Relaxed crystal structures

ScHfRuIr (F-43m), relaxed in r2SCAN:
{"group": "F-43m", "cell": {"a": 6.445}, "sites": [["Sc", "4a", 0, 0, 0], ["Hf", "4b", 0.5, 0.5, 0.5], ["Ru", "4c", 0.25, 0.25, 0.25], ["Ir", "4d", 0.75, 0.75, 0.75]]}

ScTiRuIr (F-43m), relaxed in r2SCAN:
{"group": "F-43m", "cell": {"a": 6.273}, "sites": [["Sc", "4a", 0, 0, 0], ["Ti", "4b", 0.5, 0.5, 0.5], ["Ru", "4c", 0.25, 0.25, 0.25], ["Ir", "4d", 0.75, 0.75, 0.75]]}

ScPtSb (F-43m), relaxed in PBEsol:
{"group": "F-43m", "cell": {"a": 6.311}, "sites": [["Sc", "4a", 0, 0, 0], ["Sb", "4b", 0.5, 0.5, 0.5], ["Pt", "4c", 0.25, 0.25, 0.25]]}

LuScPt2Sb2 (P-4m2), relaxed in r2SCAN:
{"group": "P-4m2", "cell": {"a": 4.543, "c": 6.424}, "sites": [["Sc", "1a", 0, 0, 0], ["Lu", "1c", 0.5, 0.5, 0.5], ["Sb", "1b", 0.5, 0.5, 0], ["Sb", "1d", 0, 0, 0.5], ["Pt", "2g", 0, 0.5, 0.2421]]}

ScHfIrPtSb2 (R3m), relaxed in r2SCAN:
{"group": "R3m", "cell": {"a": 4.468, "c": 21.943}, "sites": [["Sc", "3a", 0, 0, 0], ["Ir", "3a", 0, 0, 0.1252], ["Sb", "3a", 0, 0, 0.2484], ["Hf", "3a", 0, 0, 0.4977], ["Pt", "3a", 0, 0, 0.6226], ["Sb", "3a", 0, 0, 0.7489]]}

ScHf2Ir2PtSb3 (P3m1), relaxed in r2SCAN:
{"group": "P3m1", "cell": {"a": 4.464, "c": 10.952}, "sites": [["Sc", "1a", 0, 0, 0], ["Hf", "1c", "2/3", "1/3", 0.3293], ["Hf", "1b", "1/3", "2/3", 0.661], ["Ir", "1a", 0, 0, 0.2501], ["Ir", "1c", "2/3", "1/3", 0.5798], ["Pt", "1b", "1/3", "2/3", 0.9103], ["Sb", "1a", 0, 0, 0.496], ["Sb", "1c", "2/3", "1/3", 0.8287], ["Sb", "1b", "1/3", "2/3", 0.1644]]}

Sc3Hf4Ir4Pt3Sb7 (R3m), relaxed in r2SCAN:
{"group": "R3m", "cell": {"a": 4.467, "c": 76.733}, "sites": [["Sc", "3a", 0, 0, 0], ["Ir", "3a", 0, 0, 0.0357], ["Sb", "3a", 0, 0, 0.071], ["Hf", "3a", 0, 0, 0.1423], ["Pt", "3a", 0, 0, 0.178], ["Sb", "3a", 0, 0, 0.2142], ["Hf", "3a", 0, 0, 0.285], ["Pt", "3a", 0, 0, 0.3206], ["Sb", "3a", 0, 0, 0.3568], ["Sc", "3a", 0, 0, 0.4287], ["Ir", "3a", 0, 0, 0.4644], ["Sb", "3a", 0, 0, 0.4997], ["Hf", "3a", 0, 0, 0.571], ["Ir", "3a", 0, 0, 0.6068], ["Sb", "3a", 0, 0, 0.6423], ["Hf", "3a", 0, 0, 0.7137], ["Pt", "3a", 0, 0, 0.7493], ["Sb", "3a", 0, 0, 0.7855], ["Sc", "3a", 0, 0, 0.8573], ["Ir", "3a", 0, 0, 0.8931], ["Sb", "3a", 0, 0, 0.9281]]}

Sc3Hf4Ir4Pt3Sb7 (Imm2), relaxed in r2SCAN:
{"group": "Imm2", "cell": {"a": 4.468, "b": 31.304, "c": 6.321}, "sites": [["Sc", "2a", 0, 0, 0], ["Sc", "4d", 0, 0.4277, -0.0019], ["Hf", "4d", 0, 0.1439, -0.0023], ["Hf", "4d", 0, 0.2856, -0.0039], ["Sb", "2a", 0, 0, 0.5024], ["Sb", "4d", 0, 0.4279, 0.5034], ["Sb", "4d", 0, 0.1434, 0.4936], ["Sb", "4d", 0, 0.2852, 0.4948], ["Pt", "2b", 0, 0.5, 0.7497], ["Pt", "4d", 0, 0.0727, 0.7521], ["Ir", "4d", 0, 0.2143, 0.7465], ["Ir", "4d", 0, 0.3554, 0.7434]]}
